Relaxed surfaces of BaGeAg2SeS3 (Cm)

Miller indices refer to the conventional cell with roughly a = 9.8 Å, b = 9.8 Å, c = 6.3 Å, beta = 140.3°. A slab's termination, or an adsorbate's site, needn't be the most stable one. Unless it was free, the lattice is the bulk crystal's, which may come from another functional.

A (001) slab (6 Ag, 3 Ba, 3 Ge, 9 S and 3 Se atoms), relaxed in r2SCAN with the first 10 atoms held:
24
Lattice="6.9097 0 0 0.0864 6.9092 0 0 0 28.1201" pbc="T T F"
Ag 3.43 0.072 12.007
Ag 0.115 3.428 12.007
S 5.634 1.315 12.712
S 1.385 5.617 12.712
Ba 3.578 3.534 14.008
Ge 6.995 6.908 13.966
Se 1.398 1.381 15.265
S 5.72 5.649 15.28
Ag 3.554 0.001 16.113
Ag 0.046 3.554 16.113
S 4.858 2.137 8.627
S 2.009 4.641 8.61
Ag 6.863 3.438 8.783
Ge 3.448 3.411 9.773
Ba 0.1 0.063 10.03
Se 4.826 4.83 11.111
S 2.23 2.158 11.19
S 4.796 2.183 16.848
S 2.291 4.815 16.846
Ba 0.053 0.049 17.958
Ge 3.508 3.465 18.174
S 2.105 2.173 19.309
Ag 0.115 3.483 19.269
Se 4.93 4.796 19.512

A (010) slab (6 Ag, 3 Ba, 3 Ge, 9 S and 3 Se atoms), relaxed in r2SCAN with the first 10 atoms held:
24
Lattice="6.3762 0 0 1.1455 6.333 0 0 0 30.2274" pbc="T T F"
Ag 3.158 0.056 12.617
Ag 6.919 3.223 12.755
S 4.571 2.168 13.282
Ba 0.05 0.055 15.114
S 1.533 2.968 15.114
Ge 3.75 3.117 15.114
Se 4.418 5.376 15.114
S 4.571 2.168 16.946
Ag 6.919 3.223 17.472
Ag 3.158 0.056 17.611
S 1.773 5.237 8.369
Ag 3.895 6.284 8.48
Ge 0.084 0.02 10.199
Se 0.663 2.289 10.157
S 5.371 6.282 10.328
Ba 3.794 3.295 10.401
S 1.959 5.387 12.087
S 1.959 5.387 18.141
Ba 3.794 3.295 19.827
S 5.371 6.282 19.899
Ge 0.084 0.02 20.029
Se 0.663 2.289 20.071
Ag 3.895 6.284 21.747
S 1.773 5.237 21.858

A (001) slab (6 Ag, 3 Ba, 3 Ge, 9 S and 3 Se atoms), relaxed in r2SCAN with the first 8 atoms held:
24
Lattice="6.9097 0 0 0.0864 6.9092 0 0 0 27.4149" pbc="T T F"
S 5.634 1.315 12.007
S 1.385 5.617 12.007
Ba 3.578 3.534 13.302
Ge 6.995 6.908 13.261
Se 1.398 1.381 14.56
S 5.72 5.649 14.575
Ag 3.554 0.001 15.408
Ag 0.046 3.554 15.408
S 4.098 1.364 8.351
S 1.415 4.081 8.351
Ba 0.196 0.193 9.245
Ge 3.128 3.089 9.289
Se 4.689 4.63 10.311
Ag 3.645 0.077 10.725
Ag 0.123 3.644 10.725
S 2.108 2.082 11.047
S 4.835 2.195 16.374
S 2.255 4.807 16.374
Ba 0.04 0.04 17.166
Ge 3.504 3.46 17.652
Ag 3.499 0.057 18.342
Ag 0.1 3.498 18.342
S 2.133 2.106 18.813
Se 4.886 4.825 19.057

A (22-1) slab (8 Ag, 4 Ba, 4 Ge, 12 S and 4 Se atoms), relaxed in r2SCAN with the first 12 atoms held:
32
Lattice="6.9097 0 0 0.0552 8.2136 0 0 0 28.8195" pbc="T T F"
Ge 0.172 4.167 12.638
Ag 3.727 6.314 12.625
Ba 0.226 0.102 12.718
Ag 3.602 2.208 12.724
S 5.806 2.921 13.961
Se 1.571 5.475 14.01
S 2.367 1.389 14.824
S 4.997 7.034 14.809
Ge 3.643 0.083 16.092
Ag 0.288 2.23 16.08
Ba 3.751 4.232 16.172
Ag 0.218 6.338 16.178
S 2.403 1.495 7.841
S 4.87 6.835 7.88
Ge 3.573 0.045 9.016
Ag 0.414 1.521 9.274
Ba 3.602 4.217 9.327
Ag 6.9 6.888 9.3
Se 5.018 1.352 10.438
S 2.254 7.04 10.366
S 1.505 2.898 11.393
S 5.797 5.467 11.373
S 2.398 7.045 17.385
Se 5.044 1.404 17.458
S 1.652 3.019 18.42
S 5.864 5.572 18.427
Ba 0.351 0.176 19.514
Ag 3.616 5.799 19.482
Ag 3.849 2.932 19.6
Ge 0.28 4.263 19.743
S 5.941 2.857 20.895
Se 1.617 5.662 21.084

A (11-1) slab (12 Ag, 6 Ba, 6 Ge, 18 S and 6 Se atoms), relaxed in r2SCAN with the first 22 atoms held:
48
Lattice="6.9097 0 0 -0.0312 10.6979 0 0 0 31.7137" pbc="T T F"
Se 1.398 3.241 12.357
Se 4.837 8.59 12.357
Ba 3.578 0.896 13.205
Ba 0.108 6.245 13.205
S 4.824 3.916 13.973
S 1.354 9.265 13.973
Ag 0.046 2.5 14.569
Ag 3.485 7.849 14.569
S 5.72 0.518 15.644
S 2.25 5.867 15.644
Ge 3.525 4.051 15.769
Ge 0.055 9.4 15.769
S 2.25 2.246 15.975
S 5.689 7.594 15.975
Ag 3.641 0.35 17.146
Ag 0.17 5.699 17.146
Se 4.924 4.163 17.661
Se 1.453 9.512 17.661
Ba 0.194 1.818 18.509
Ba 3.634 7.167 18.509
S 1.44 4.838 19.278
S 4.879 10.187 19.278
Ba 0.031 0.178 8.4
S 1.179 3.084 8.618
S 4.817 8.588 8.62
Ag 3.256 2.393 9.711
Ag 6.723 7.405 9.656
S 5.644 5.147 10.442
Ge 3.473 8.549 10.387
S 2.226 10.421 10.415
Ge 6.859 3.315 10.454
S 2.062 6.848 10.506
S 5.408 1.595 10.579
Ag 3.399 4.75 11.467
Ag 0.216 9.635 11.68
Ag 3.615 3.731 19.983
Ag 0.022 8.839 20.115
S 2.243 1.284 21.022
S 5.68 6.672 21.035
Ge 0.153 4.948 21.125
Ge 3.584 10.177 21.109
S 5.79 3.092 21.171
S 2.274 8.413 21.219
Ag 0.115 0.494 21.952
Ag 3.464 6.159 21.975
Se 1.502 4.928 23.073
Se 4.907 10.291 23.075
Ba 3.74 2.61 23.3
